Relaxed structures from a DFT study of a Si dangling bond (backed by two N and one O) near the interface of Si4O5N2 on Si(001)

They can include metastable forms and reference structures, such as a clean host or a free molecule. Learned potentials proposed many of the starting structures, and made any amorphous part.

A reaction's end (ClH6N22O54Si154, net moment 1 μB), relaxed in r2SCAN:
237
Lattice="11.5491 0 0 0 11.5491 0 -0.5436 -0.5228 28.8671" pbc="T T T"
O 10.906 7.294 0.15
O 3.306 11.326 0.325
O 0.398 11.351 0.299
Si 10.302 11.418 0.497
Si 9.3 3.845 0.565
O 5.15 6.027 0.59
Si 4.949 11.254 0.626
Si 2.2 3.561 0.652
Si 4.571 7.537 0.65
Si 5.202 3.286 0.821
Si 9.464 7.447 0.995
Si 2.271 7.59 1.014
Si 1.847 11.353 1.119
Si 9.562 1.79 1.808
O 5.55 8.073 1.839
Si 5.472 5.238 2.035
Si 1.793 5.527 2.021
Si 9.552 9.578 1.956
Si 5.488 1.461 2.132
Si 1.839 1.829 2.23
Si 9.378 5.518 2.224
Si 5.534 9.664 2.287
Si 1.819 9.424 2.378
Si 7.585 1.721 3.261
Si 11.354 1.86 3.408
Si 7.391 5.606 3.415
Si 11.403 5.559 3.425
Si 7.617 9.652 3.387
Si 3.649 5.561 3.504
Si 11.337 9.455 3.511
Si 3.698 1.726 3.628
Si 3.688 9.568 3.74
Si 7.497 3.65 4.733
Si 7.498 7.61 4.703
Si 7.583 -0.066 4.816
Si 11.354 7.499 4.81
Si 11.362 11.449 4.78
Si 3.698 3.687 4.914
Si 11.377 3.704 4.857
Si 3.697 7.514 4.873
Si 3.641 11.45 5.051
Si 9.406 7.533 6.136
Si 9.477 -0.105 6.192
Si 1.744 3.683 6.236
Si 5.644 3.673 6.214
Si 9.414 3.701 6.162
Si 1.734 7.535 6.186
Si 5.64 7.557 6.183
Si 5.658 11.427 6.22
Si 1.666 -0.112 6.253
Si 9.418 5.63 7.54
Si 1.707 9.476 7.535
Si 9.444 9.479 7.509
Si 1.722 1.782 7.614
Si 5.626 1.768 7.593
Si 9.454 1.794 7.571
Si 1.744 5.629 7.577
Si 5.649 5.628 7.551
Si 5.617 9.483 7.55
Si 3.68 1.755 8.921
Si 7.536 1.761 8.945
Si 3.698 5.635 8.914
Si 7.533 5.632 8.949
Si 11.353 5.633 8.926
Si 3.648 9.498 8.869
Si 7.537 9.491 8.909
Si 11.356 9.487 8.905
Si 11.362 1.782 8.962
Si -0.176 -0.16 10.315
Si 3.66 -0.167 10.284
Si 7.524 -0.158 10.321
Si -0.177 3.7 10.298
Si 3.686 3.681 10.26
Si 7.521 3.685 10.277
Si -0.175 7.588 10.274
Si 3.661 7.598 10.253
Si 7.531 7.585 10.28
Si 1.773 3.663 11.634
Si 5.598 3.689 11.632
Si 9.434 3.651 11.622
Si 9.461 7.609 11.631
Si 5.583 7.663 11.61
Si 1.764 -0.169 11.687
Si 5.565 -0.159 11.664
Si 9.454 -0.153 11.687
Si 1.748 7.562 11.654
Si 9.474 5.62 12.851
Si 5.537 5.7 12.852
Si 5.564 1.761 13.018
Si 1.756 5.591 12.963
Si 1.749 1.76 13.056
Si 9.442 1.765 13.058
Si 1.805 9.464 13.08
Si 5.616 9.524 13.114
Si 9.447 9.495 13.08
Si 7.51 5.785 14.058
Si -0.214 5.442 14.249
Si 3.694 5.678 14.312
Si -0.18 1.716 14.436
Si 7.479 1.729 14.387
Si 3.675 1.816 14.438
Si -0.151 9.422 14.399
Si 3.714 9.459 14.531
Si 7.555 9.621 14.524
Si 7.322 3.863 15.293
Si -0.125 7.366 15.528
Si 7.518 7.552 15.621
Si 3.61 3.811 15.749
Si -0.177 -0.229 15.803
Si 3.739 -0.099 15.818
Si -0.266 3.616 15.835
Si 3.733 7.474 15.881
Si 7.627 -0.015 16.061
Si 9.064 3.86 16.75
Si 5.618 4.45 16.811
Si 9.49 7.084 16.778
Si 1.682 6.881 16.932
Si 1.752 0.171 17.027
Si 5.766 6.802 16.988
H 1.736 1.669 17.052
Si 1.699 4.372 17.065
Si 5.585 -0.048 17.311
N 9.285 5.428 17.414
Si 9.695 -0.036 17.473
O 8.302 2.761 17.784
O 1.373 7.844 18.235
O 5.359 10.103 18.207
N 5.658 1.333 18.438
O 6.028 3.942 18.354
N 9.794 7.629 18.414
O 10.245 1.123 18.534
O 1.98 3.7 18.549
O 9.522 10.229 18.45
Si 6.903 2.598 18.613
O 6.238 6.973 18.565
Si 9.704 6.004 18.948
Si 1.845 -0.069 19.363
Si 9.412 8.935 19.414
O 11.136 5.43 19.454
N 3.562 -0.113 19.623
O 3.42 8.659 19.571
Si 4.434 9.927 19.556
Si 1.812 8.364 19.696
Si 4.548 1.299 19.793
Si 7.133 7.077 19.927
Si 10.864 1.313 20.041
N 1.045 1.473 19.957
Si 1.9 3.026 20.025
N 7.814 8.69 19.983
O 7.403 2.327 20.119
N 8.493 5.927 20.129
N 1.192 9.982 20.064
N 3.482 2.523 20.571
O 1.357 7.091 20.682
O 7.561 -0.29 20.799
Si 0.441 5.694 20.815
O 10.383 9.012 20.766
O 5.424 9.71 20.815
O 10.603 -0.019 20.91
O 10.148 2.493 20.897
H 4.356 4.013 21.021
O 1.32 4.282 20.972
Si 7.033 9.749 21.059
Si 7.054 1.191 21.243
Si -0.099 10.185 21.189
N 5.369 1.163 21.349
Cl 4.88 5.057 21.656
Si 9.012 5.642 21.734
N 10.75 5.872 22.027
H 2.896 0.502 22.079
Si 3.881 1.584 22.091
O 8.636 4.153 22.231
Si 9.26 2.67 22.27
O 8.002 1.65 22.465
O 8.079 6.683 22.558
O 7.351 9.28 22.59
O 0.541 10.373 22.677
Si 7.231 7.83 23.309
O 5.638 7.479 23.358
O 10.189 2.441 23.56
O 3.943 2.03 23.653
H 1.432 4.957 23.672
Si 10.961 6.172 23.715
O 10.779 7.763 24.046
Si 1.007 10.887 24.172
H 7.028 4.443 24.282
N 0.856 5.477 24.32
O 3.218 8.097 24.34
O 2.516 -0.074 24.376
O 9.653 5.545 24.462
O 0.059 0.552 24.639
Si 4.704 7.526 24.68
Si 3.577 1.034 24.93
Si 10.49 1.671 24.944
N 7.834 7.757 24.914
N 0.874 9.479 25.131
N 7.105 4.957 25.151
Si 8.379 6.09 25.308
Si 10.896 8.756 25.33
O 4.913 0.27 25.43
O 4.601 6.036 25.355
O 9.786 9.923 25.427
O 9.206 0.928 25.597
Si 2.195 8.505 25.555
N 5.374 8.626 25.823
O 10.998 2.786 25.983
Si 1.352 5.559 25.971
Si 7.057 8.835 26.032
N 7.271 10.558 26.024
O 3.026 1.954 26.14
Si 5.729 5.15 26.151
O 1.83 7.081 26.245
Si 8.899 11.023 26.239
O 2.481 4.478 26.397
Si 5.935 -0.077 26.66
O 10.874 7.906 26.7
O 2.959 9.395 26.657
N 5.097 3.677 26.786
N 8.859 6.151 26.936
Si 3.404 3.293 27.013
N 0 5.259 26.999
Si 4.453 9.109 27.174
O 6.493 1.304 27.302
Si -0.393 3.62 27.347
O 6.285 6.035 27.407
Si 10.448 6.509 27.414
O 7.452 8.382 27.549
O 9.228 11.017 27.832
Si 6.082 2.762 27.92
Si 7.617 6.794 27.941
N 5.103 10.543 27.886
O 0.729 2.838 28.196
O 4.373 7.895 28.221
O 9.897 3.605 28.328
O 7.437 3.454 28.469
H 1.199 7.314 28.531
N 3.195 2.991 28.729

A reaction's end (ClH6N22O54Si154, net moment 1 μB), relaxed in r2SCAN:
237
Lattice="11.5491 0 0 0 11.5491 0 -0.5436 -0.5228 28.8671" pbc="T T T"
O 10.923 7.298 0.168
O 3.312 11.328 0.335
O 0.403 11.351 0.302
Si 10.308 11.421 0.499
Si 2.198 3.557 0.649
Si 9.304 3.844 0.568
O 5.151 6.026 0.594
Si 4.954 11.26 0.64
Si 4.573 7.536 0.666
Si 5.198 3.283 0.825
Si 9.48 7.449 1.012
Si 2.273 7.586 1.018
Si 1.851 11.352 1.125
Si 9.565 1.79 1.81
O 5.556 8.069 1.852
Si 5.475 5.234 2.036
Si 1.795 5.522 2.02
Si 9.557 9.582 1.96
Si 5.491 1.464 2.142
Si 1.84 1.829 2.231
Si 9.385 5.514 2.229
Si 5.54 9.663 2.293
Si 1.821 9.422 2.38
Si 7.59 1.722 3.264
Si 11.356 1.859 3.41
Si 7.394 5.603 3.414
Si 11.408 5.556 3.427
Si 7.623 9.652 3.391
Si 3.652 5.559 3.502
Si 11.342 9.455 3.513
Si 3.699 1.726 3.631
Si 3.692 9.565 3.74
Si 7.501 3.65 4.733
Si 7.502 7.607 4.703
Si 7.587 -0.066 4.817
Si 11.358 7.497 4.809
Si 11.366 11.448 4.78
Si 3.702 3.687 4.913
Si 11.382 3.702 4.858
Si 3.701 7.511 4.87
Si 3.645 11.448 5.048
Si 9.411 7.529 6.134
Si 9.481 -0.107 6.19
Si 1.75 3.682 6.232
Si 5.647 3.671 6.213
Si 9.418 3.7 6.161
Si 1.739 7.532 6.182
Si 5.644 7.553 6.181
Si 1.671 11.433 6.247
Si 5.661 11.425 6.218
Si 5.652 5.624 7.55
Si 9.422 5.628 7.538
Si 1.713 9.474 7.527
Si 5.621 9.48 7.546
Si 9.448 9.477 7.505
Si 1.73 1.779 7.602
Si 5.629 1.765 7.589
Si 9.458 1.792 7.566
Si 1.748 5.627 7.573
Si 3.682 1.752 8.913
Si 7.54 1.758 8.938
Si 11.373 1.777 8.946
Si 3.7 5.631 8.911
Si 7.537 5.628 8.946
Si 11.359 5.63 8.92
Si 3.651 9.495 8.864
Si 7.542 9.489 8.904
Si 11.363 9.484 8.895
Si 3.663 7.596 10.247
Si -0.167 -0.16 10.299
Si 3.662 -0.168 10.276
Si 7.528 -0.16 10.313
Si -0.164 3.69 10.282
Si 3.684 3.673 10.255
Si 7.526 3.679 10.272
Si -0.167 7.587 10.263
Si 7.536 7.582 10.274
Si 9.45 3.632 11.601
Si 1.773 3.655 11.635
Si 5.597 3.681 11.62
Si 1.751 7.56 11.649
Si 9.471 7.606 11.617
Si 5.585 7.66 11.601
Si 1.766 -0.171 11.679
Si 5.567 -0.158 11.653
Si 9.466 -0.153 11.668
Si 9.507 5.603 12.813
Si 5.537 5.692 12.833
Si 5.563 1.758 13.013
Si 9.45 1.756 13.048
Si 1.761 5.588 12.957
Si 1.745 1.75 13.059
Si 1.804 9.464 13.072
Si 5.615 9.526 13.099
Si 9.46 9.499 13.058
Si 7.537 5.753 13.989
Si -0.207 5.437 14.246
Si 3.698 5.675 14.305
Si -0.186 1.697 14.446
Si 7.485 1.723 14.372
Si 3.673 1.811 14.435
Si -0.15 9.418 14.395
Si 3.713 9.465 14.519
Si 7.564 9.637 14.485
Si 7.342 3.861 15.269
Si -0.127 7.364 15.527
Si 7.555 7.54 15.501
Si 3.613 3.808 15.743
Si -0.199 -0.252 15.823
Si 3.728 -0.101 15.818
Si -0.256 3.61 15.831
Si 3.728 7.483 15.866
Si 7.614 -0.015 16.049
Si 9.077 3.861 16.738
Si 5.631 4.445 16.778
Si 5.811 6.8 16.844
Si 9.475 7.09 16.764
Si 1.681 6.883 16.933
Si 1.737 0.171 17.028
H 1.718 1.67 17.036
Si 1.707 4.374 17.066
Si 5.574 -0.036 17.31
N 9.303 5.431 17.402
Si 9.653 -0.057 17.492
O 8.311 2.759 17.765
O 1.348 7.838 18.237
O 5.37 10.124 18.223
O 6.064 3.966 18.326
O 6.509 7.048 18.314
N 5.642 1.358 18.419
N 9.743 7.644 18.411
O 10.235 1.1 18.536
O 9.379 10.236 18.492
Si 6.908 2.601 18.593
O 1.981 3.711 18.553
Si 9.721 6.008 18.935
Si 1.833 -0.049 19.365
Si 9.338 8.924 19.443
O 11.155 5.462 19.451
O 3.398 8.685 19.525
N 3.551 -0.092 19.612
Si 4.416 9.951 19.553
Si 1.796 8.382 19.689
Si 4.535 1.331 19.788
Si 7.158 6.994 19.784
Si 10.859 1.327 20.038
N 1.037 1.493 19.954
Si 1.92 3.043 20.035
O 7.418 2.295 20.09
N 8.505 5.904 20.112
N 7.756 8.599 20.074
N 1.164 9.995 20.058
N 3.481 2.529 20.576
O 1.357 7.114 20.692
O 7.546 -0.331 20.805
Si 0.449 5.71 20.823
Cl 5.562 6.303 20.848
O 10.339 9.035 20.77
O 5.385 9.707 20.825
O 10.59 0.004 20.92
O 10.142 2.516 20.886
O 1.324 4.301 20.978
Si 6.986 9.724 21.096
Si 7.053 1.168 21.222
Si -0.125 10.198 21.187
N 5.372 1.162 21.335
Si 9.008 5.654 21.735
N 10.745 5.875 22.03
H 2.908 0.522 22.09
Si 3.887 1.613 22.075
O 8.615 4.164 22.23
H 3.123 9.532 22.24
Si 9.248 2.68 22.256
O 8.003 1.644 22.441
O 8.098 6.723 22.548
O 7.303 9.29 22.636
O 0.51 10.375 22.681
Si 7.241 7.833 23.348
O 5.657 7.464 23.437
O 3.961 2.045 23.647
O 10.174 2.457 23.553
H 1.242 4.726 23.747
Si 10.959 6.173 23.72
O 10.803 7.759 24.069
Si 1.003 10.899 24.166
H 7.06 4.413 24.334
N 0.86 5.474 24.312
O 2.513 -0.059 24.371
O 3.233 8.104 24.37
O 9.643 5.549 24.46
O 0.057 0.57 24.628
Si 4.71 7.529 24.735
Si 3.586 1.043 24.917
Si 10.486 1.684 24.935
N 7.856 7.764 24.945
N 0.878 9.497 25.137
N 7.106 4.97 25.176
Si 8.388 6.095 25.333
Si 10.903 8.766 25.345
O 4.914 0.27 25.43
O 4.594 6.04 25.406
O 9.793 9.933 25.43
O 9.206 0.939 25.595
Si 2.194 8.518 25.567
N 5.385 8.633 25.862
O 11 2.803 25.97
Si 1.35 5.559 25.969
N 7.277 10.562 26.037
O 3.035 1.961 26.131
Si 7.068 8.841 26.061
Si 5.734 5.156 26.183
O 1.803 7.088 26.229
Si 8.904 11.033 26.242
O 2.478 4.477 26.395
Si 5.935 -0.072 26.663
O 10.873 7.922 26.72
O 2.956 9.394 26.68
N 5.1 3.681 26.799
Si 3.405 3.295 27.014
N 0.007 5.263 27.013
N 8.873 6.152 26.958
Si 4.452 9.119 27.201
O 6.497 1.309 27.3
Si -0.393 3.623 27.347
O 6.298 6.043 27.434
Si 10.462 6.518 27.431
O 7.471 8.389 27.575
O 9.238 11.03 27.833
Si 6.083 2.76 27.931
N 5.104 10.556 27.899
Si 7.633 6.799 27.964
O 0.727 2.833 28.192
O 4.373 7.903 28.244
O 9.894 3.595 28.322
O 7.434 3.456 28.481
H 1.217 7.31 28.529
N 3.193 2.989 28.729

A reaction's end (ClH6N22O54Si154, net moment 1 μB), relaxed in r2SCAN:
237
Lattice="11.5491 0 0 0 11.5491 0 -0.5436 -0.5228 28.8671" pbc="T T T"
O 10.919 7.29 0.165
O 0.4 11.344 0.3
O 3.308 11.321 0.333
Si 10.305 11.415 0.498
Si 2.194 3.551 0.648
Si 9.3 3.837 0.563
O 5.147 6.02 0.591
Si 4.95 11.253 0.638
Si 4.569 7.53 0.663
Si 5.193 3.277 0.822
Si 9.477 7.442 1.01
Si 2.27 7.58 1.016
Si 1.848 11.345 1.123
Si 9.562 1.784 1.808
O 5.553 8.062 1.849
Si 5.472 5.228 2.033
Si 1.792 5.516 2.018
Si 9.554 9.575 1.958
Si 5.487 1.457 2.139
Si 1.837 1.823 2.229
Si 9.383 5.507 2.226
Si 5.537 9.656 2.291
Si 1.818 9.415 2.378
Si 7.586 1.715 3.261
Si 11.353 1.853 3.408
Si 11.405 5.549 3.425
Si 7.391 5.596 3.411
Si 7.62 9.644 3.389
Si 3.649 5.552 3.501
Si 11.338 9.448 3.511
Si 3.696 1.719 3.629
Si 3.689 9.558 3.737
Si 7.498 3.643 4.731
Si 7.499 7.6 4.7
Si 7.584 -0.073 4.814
Si 11.355 7.49 4.807
Si 11.362 11.441 4.777
Si 3.699 3.68 4.911
Si 11.378 3.695 4.856
Si 3.698 7.504 4.869
Si 3.642 11.441 5.046
Si 9.407 7.522 6.132
Si 1.746 3.675 6.23
Si 5.644 3.664 6.211
Si 9.414 3.693 6.159
Si 1.735 7.525 6.18
Si 5.64 7.546 6.179
Si 1.667 11.426 6.245
Si 5.658 11.418 6.215
Si 9.478 11.435 6.188
Si 5.648 5.617 7.548
Si 9.419 5.62 7.536
Si 1.709 9.467 7.525
Si 5.617 9.473 7.545
Si 9.444 9.47 7.503
Si 1.726 1.771 7.6
Si 5.626 1.758 7.587
Si 9.455 1.785 7.564
Si 1.744 5.62 7.571
Si 3.678 1.744 8.912
Si 7.537 1.751 8.936
Si 11.37 1.77 8.944
Si 3.696 5.624 8.91
Si 7.533 5.62 8.944
Si 11.355 5.622 8.919
Si 3.648 9.488 8.862
Si 7.538 9.481 8.902
Si 11.359 9.477 8.893
Si 3.659 7.589 10.245
Si -0.171 -0.168 10.297
Si 3.658 -0.175 10.274
Si 7.525 -0.167 10.311
Si -0.168 3.682 10.28
Si 3.68 3.666 10.253
Si 7.522 3.672 10.27
Si -0.171 7.58 10.261
Si 7.532 7.574 10.272
Si 1.769 3.647 11.634
Si 9.446 3.625 11.599
Si 5.593 3.673 11.618
Si 1.747 7.553 11.647
Si 9.467 7.599 11.616
Si 5.581 7.653 11.599
Si 1.762 -0.178 11.678
Si 5.563 -0.165 11.651
Si 9.462 -0.16 11.666
Si 9.503 5.596 12.811
Si 5.534 5.684 12.831
Si 5.56 1.75 13.011
Si 9.446 1.748 13.048
Si 1.757 5.58 12.956
Si 1.741 1.742 13.059
Si 1.8 9.457 13.071
Si 5.611 9.519 13.097
Si 9.456 9.492 13.057
Si 7.533 5.745 13.988
Si -0.212 5.431 14.245
Si 3.695 5.667 14.302
Si -0.19 1.69 14.445
Si 7.481 1.715 14.372
Si 3.67 1.802 14.434
Si -0.154 9.411 14.394
Si 3.709 9.457 14.516
Si 7.559 9.63 14.484
Si 7.338 3.853 15.267
Si -0.131 7.357 15.526
Si 7.551 7.532 15.498
Si 3.61 3.8 15.741
Si -0.203 -0.259 15.823
Si 3.724 -0.11 15.818
Si -0.261 3.603 15.829
Si 3.725 7.474 15.862
Si 7.609 -0.024 16.05
Si 9.072 3.854 16.737
Si 5.627 4.438 16.777
Si 5.807 6.792 16.842
Si 9.47 7.083 16.763
Si 1.679 6.874 16.929
Si 1.734 0.163 17.027
H 1.715 1.663 17.034
Si 1.702 4.366 17.064
Si 5.57 -0.046 17.313
N 9.297 5.425 17.4
Si 9.648 -0.065 17.492
O 8.307 2.751 17.764
O 1.351 7.832 18.232
O 5.364 10.116 18.229
O 6.059 3.958 18.325
O 6.503 7.042 18.312
N 5.637 1.35 18.419
N 9.735 7.638 18.411
O 10.229 1.09 18.539
O 9.371 10.229 18.493
Si 6.903 2.593 18.593
O 1.975 3.704 18.55
Si 9.714 6.002 18.933
Si 1.829 -0.056 19.363
O 11.148 5.455 19.448
Si 9.331 8.918 19.444
O 3.394 8.679 19.545
N 3.546 -0.099 19.614
Si 4.412 9.945 19.561
Si 1.79 8.374 19.686
Si 4.53 1.325 19.788
Si 7.151 6.988 19.782
Si 10.854 1.318 20.04
N 1.032 1.485 19.952
Si 1.913 3.036 20.032
O 7.414 2.288 20.089
N 8.498 5.897 20.11
N 7.748 8.594 20.075
N 1.16 9.987 20.055
N 3.475 2.524 20.573
O 1.349 7.106 20.688
O 7.539 -0.337 20.805
Si 0.441 5.703 20.82
Cl 5.555 6.294 20.845
O 10.334 9.028 20.769
O 5.375 9.704 20.838
O 10.589 -0.003 20.926
O 10.137 2.508 20.886
O 1.315 4.293 20.974
Si 6.978 9.718 21.099
Si 7.047 1.162 21.222
Si -0.126 10.189 21.186
N 5.366 1.159 21.334
Si 9.002 5.647 21.733
N 10.739 5.869 22.027
H 2.9 0.522 22.089
Si 3.881 1.61 22.074
O 8.609 4.158 22.228
Si 9.242 2.674 22.256
O 7.997 1.638 22.44
O 8.093 6.717 22.546
O 7.301 9.285 22.637
O 0.525 10.359 22.674
H 3.618 4.946 22.821
Si 7.237 7.827 23.347
O 5.654 7.457 23.433
O 3.959 2.037 23.648
O 10.168 2.452 23.553
H 1.262 4.744 23.732
Si 10.953 6.167 23.717
O 10.796 7.753 24.065
Si 1.003 10.889 24.161
H 7.053 4.407 24.332
N 0.853 5.467 24.31
O 2.512 -0.07 24.368
O 3.229 8.106 24.359
O 9.638 5.542 24.459
O 0.053 0.561 24.616
Si 4.704 7.527 24.729
Si 3.582 1.034 24.916
Si 10.485 1.676 24.931
N 7.852 7.758 24.944
N 0.874 9.49 25.135
N 7.099 4.965 25.173
Si 8.383 6.088 25.331
Si 10.899 8.758 25.342
O 4.912 0.262 25.429
O 4.587 6.039 25.406
O 9.789 9.925 25.429
O 9.206 0.931 25.595
Si 2.192 8.511 25.561
N 5.38 8.628 25.858
O 11.003 2.792 25.967
Si 1.347 5.552 25.965
N 7.274 10.556 26.036
O 3.031 1.951 26.131
Si 7.064 8.835 26.059
Si 5.728 5.152 26.18
O 1.805 7.08 26.224
Si 8.902 11.026 26.241
O 2.473 4.469 26.39
Si 5.932 -0.079 26.662
O 10.871 7.913 26.716
O 2.953 9.387 26.676
N 5.095 3.675 26.796
Si 3.4 3.287 27.01
N 0.003 5.256 27.008
N 8.868 6.145 26.956
Si 4.448 9.113 27.197
O 6.493 1.304 27.298
Si -0.396 3.614 27.342
O 6.293 6.037 27.432
Si 10.458 6.509 27.428
O 7.466 8.382 27.573
O 9.235 11.023 27.832
Si 6.078 2.755 27.928
N 5.101 10.55 27.897
Si 7.629 6.793 27.962
O 0.722 2.827 28.193
O 4.369 7.898 28.241
O 9.888 3.586 28.314
O 7.429 3.451 28.48
H 1.213 7.304 28.526
N 3.188 2.982 28.726

A reaction's end (ClH6N22O54Si154, net moment 1 μB), relaxed in r2SCAN:
237
Lattice="11.5491 0 0 0 11.5491 0 -0.5436 -0.5228 28.8671" pbc="T T T"
O 10.951 7.258 0.154
O 0.419 11.297 0.329
O 3.333 11.269 0.367
Si 10.324 11.376 0.508
Si 2.218 3.507 0.623
Si 9.326 3.799 0.557
O 5.156 5.957 0.616
Si 4.581 7.467 0.684
Si 4.972 11.171 0.688
Si 5.21 3.227 0.81
Si 9.508 7.393 0.995
Si 2.279 7.54 1.019
Si 1.868 11.302 1.142
Si 9.579 1.751 1.816
O 5.554 8.001 1.881
Si 1.799 5.473 2.015
Si 9.556 9.529 1.958
Si 5.502 1.415 2.148
Si 5.479 5.168 2.053
Si 1.848 1.795 2.231
Si 9.39 5.469 2.228
Si 5.531 9.587 2.344
Si 1.822 9.367 2.395
Si 7.597 1.691 3.265
Si 11.365 1.829 3.412
Si 11.411 5.514 3.425
Si 7.401 5.565 3.416
Si 7.628 9.608 3.402
Si 3.646 5.51 3.506
Si 11.335 9.422 3.516
Si 3.704 1.691 3.628
Si 3.675 9.513 3.771
Si 7.501 3.619 4.74
Si 7.5 7.57 4.711
Si 11.352 7.461 4.811
Si 11.361 11.417 4.786
Si 7.585 11.452 4.818
Si 3.691 3.648 4.924
Si 11.378 3.67 4.867
Si 3.687 7.457 4.888
Si 3.633 11.416 5.054
Si 9.405 7.505 6.139
Si 1.74 3.656 6.243
Si 5.64 3.651 6.212
Si 9.413 3.677 6.167
Si 1.724 7.504 6.192
Si 5.634 7.527 6.182
Si 5.652 11.409 6.212
Si 9.472 11.422 6.195
Si 1.66 11.415 6.256
Si 9.411 5.607 7.544
Si 1.698 9.453 7.533
Si 5.599 9.465 7.534
Si 9.433 9.458 7.508
Si 5.611 1.75 7.588
Si 1.71 1.76 7.618
Si 9.444 1.774 7.573
Si 1.73 5.603 7.583
Si 5.635 5.605 7.552
Si 3.666 1.743 8.919
Si 7.518 1.75 8.935
Si 3.684 5.624 8.914
Si 7.519 5.622 8.945
Si 11.342 5.62 8.929
Si 3.639 9.49 8.862
Si 7.512 9.484 8.891
Si 11.345 9.478 8.898
Si 11.35 1.768 8.961
Si 3.642 7.594 10.243
Si -0.191 -0.169 10.309
Si 3.642 -0.174 10.28
Si 7.493 -0.166 10.303
Si -0.192 3.687 10.294
Si 3.662 3.671 10.256
Si 7.496 3.675 10.266
Si -0.188 7.582 10.264
Si 7.496 7.585 10.26
Si 9.41 3.645 11.604
Si 1.752 3.661 11.638
Si 5.574 3.685 11.625
Si 1.734 7.577 11.648
Si 9.429 7.638 11.591
Si 5.556 7.662 11.608
Si 1.747 -0.167 11.684
Si 5.543 -0.155 11.662
Si 9.422 -0.154 11.656
Si 9.413 5.647 12.778
Si 5.476 5.693 12.842
Si 1.735 5.606 12.944
Si 5.532 1.769 13.02
Si 9.407 1.754 13.029
Si 1.739 1.757 13.058
Si 1.784 9.474 13.084
Si 5.588 9.53 13.104
Si 9.423 9.51 13.057
Si 7.469 5.789 14.018
Si 11.269 5.518 14.159
Si 3.65 5.661 14.337
Si -0.217 1.707 14.402
Si 7.457 1.731 14.382
Si -0.186 9.471 14.394
Si 3.654 1.822 14.466
Si 3.694 9.477 14.534
Si 7.535 9.636 14.5
Si 7.26 3.88 15.258
Si -0.179 7.41 15.495
Si 7.468 7.556 15.565
Si 11.195 3.68 15.656
Si -0.17 -0.198 15.83
Si 3.748 -0.095 15.84
Si 3.549 3.806 15.808
Si 3.698 7.489 15.871
Si 7.616 -0.018 16.046
Si 9.031 3.899 16.7
Si 9.429 7.114 16.749
Si 5.585 4.453 16.821
Si 1.514 4.425 16.947
Si 1.625 6.931 16.902
H 1.735 1.712 16.98
Si 5.741 6.813 16.969
Si 1.77 0.218 17.056
Si 5.603 -0.049 17.352
N 9.256 5.455 17.387
Si 9.679 0.007 17.493
O 8.32 2.743 17.683
O 1.338 7.901 18.201
O 6.113 3.96 18.313
O 5.335 10.13 18.266
N 5.718 1.314 18.424
O 1.255 3.722 18.375
N 9.675 7.687 18.375
O 10.242 1.15 18.547
O 6.278 7.011 18.508
O 9.419 10.284 18.464
Si 6.932 2.576 18.561
Si 9.651 6.061 18.929
Si 1.861 0.018 19.412
O 11.093 5.567 19.43
Si 9.333 8.98 19.418
N 3.471 2.796 19.625
O 3.389 8.72 19.555
Si 4.398 9.998 19.622
N 3.559 -0.048 19.729
Si 4.439 1.485 19.709
Si 1.784 8.429 19.667
Si 1.872 3.104 19.765
Si 7.108 7.109 19.907
N 1.034 1.506 19.984
O 7.509 2.336 20.041
N 7.756 8.723 20.042
N 1.159 10.04 20.036
Si 10.868 1.348 20.063
N 8.461 5.971 20.125
O 1.345 7.161 20.653
O 10.351 9.043 20.732
O 1.368 4.359 20.824
Si 0.463 5.735 20.76
O 7.412 -0.231 20.864
O 10.563 0.012 20.925
O 10.143 2.529 20.91
O 5.362 9.704 20.889
H 6.115 6.874 20.954
Si 6.966 9.787 21.122
Si 6.987 1.307 21.199
Si -0.127 10.215 21.164
N 5.301 1.514 21.27
Si 9.04 5.678 21.717
N 10.781 5.881 22.006
H 2.86 2.188 22.117
O 8.648 4.2 22.234
Si 9.235 2.699 22.264
O 7.933 1.736 22.443
Si 4.293 2.346 22.378
Cl 4.773 4.344 22.485
O 8.147 6.734 22.562
O 7.321 9.298 22.644
O 0.515 10.357 22.663
Si 7.268 7.832 23.338
O 5.689 7.415 23.403
O 10.149 2.413 23.56
H 1.418 4.853 23.653
Si 11.003 6.15 23.693
O 4.483 1.782 23.89
O 10.85 7.738 24.061
Si 1.041 10.884 24.129
O 2.555 -0.049 24.235
H 7.047 4.437 24.281
N 0.892 5.433 24.295
O 3.282 8.076 24.362
O 9.699 5.529 24.457
O 0.088 0.54 24.634
Si 4.752 7.478 24.718
Si 10.497 1.64 24.926
N 7.886 7.732 24.938
Si 3.688 0.882 24.965
N 0.939 9.48 25.123
N 7.146 4.928 25.162
Si 8.426 6.059 25.307
Si 10.963 8.739 25.334
O 4.63 5.996 25.407
O 9.84 9.893 25.442
O 4.831 -0.045 25.617
O 9.227 0.885 25.601
Si 2.243 8.479 25.559
Si 1.391 5.511 25.942
N 5.425 8.552 25.88
O 10.99 2.762 25.974
O 3.081 1.858 26.127
Si 7.105 8.776 26.072
N 7.316 10.493 26.08
Si 5.771 5.1 26.167
O 1.858 7.04 26.218
Si 8.94 10.982 26.248
O 2.503 4.402 26.365
O 10.929 7.888 26.711
O 3 9.333 26.701
Si 5.967 -0.2 26.755
N 5.129 3.622 26.788
N 8.912 6.109 26.938
Si 3.433 3.216 26.974
N 0.048 5.226 26.996
Si 4.491 9.027 27.222
O 6.481 1.226 27.324
Si -0.373 3.592 27.333
O 6.334 5.954 27.447
Si 10.5 6.483 27.409
O 7.5 8.316 27.588
O 9.271 10.996 27.845
Si 6.1 2.701 27.917
Si 7.667 6.725 27.951
N 5.179 10.413 28.003
O 0.741 2.785 28.177
O 4.387 7.799 28.249
O 9.937 3.592 28.348
O 7.47 3.373 28.456
H 1.241 7.277 28.525
N 3.212 2.931 28.71
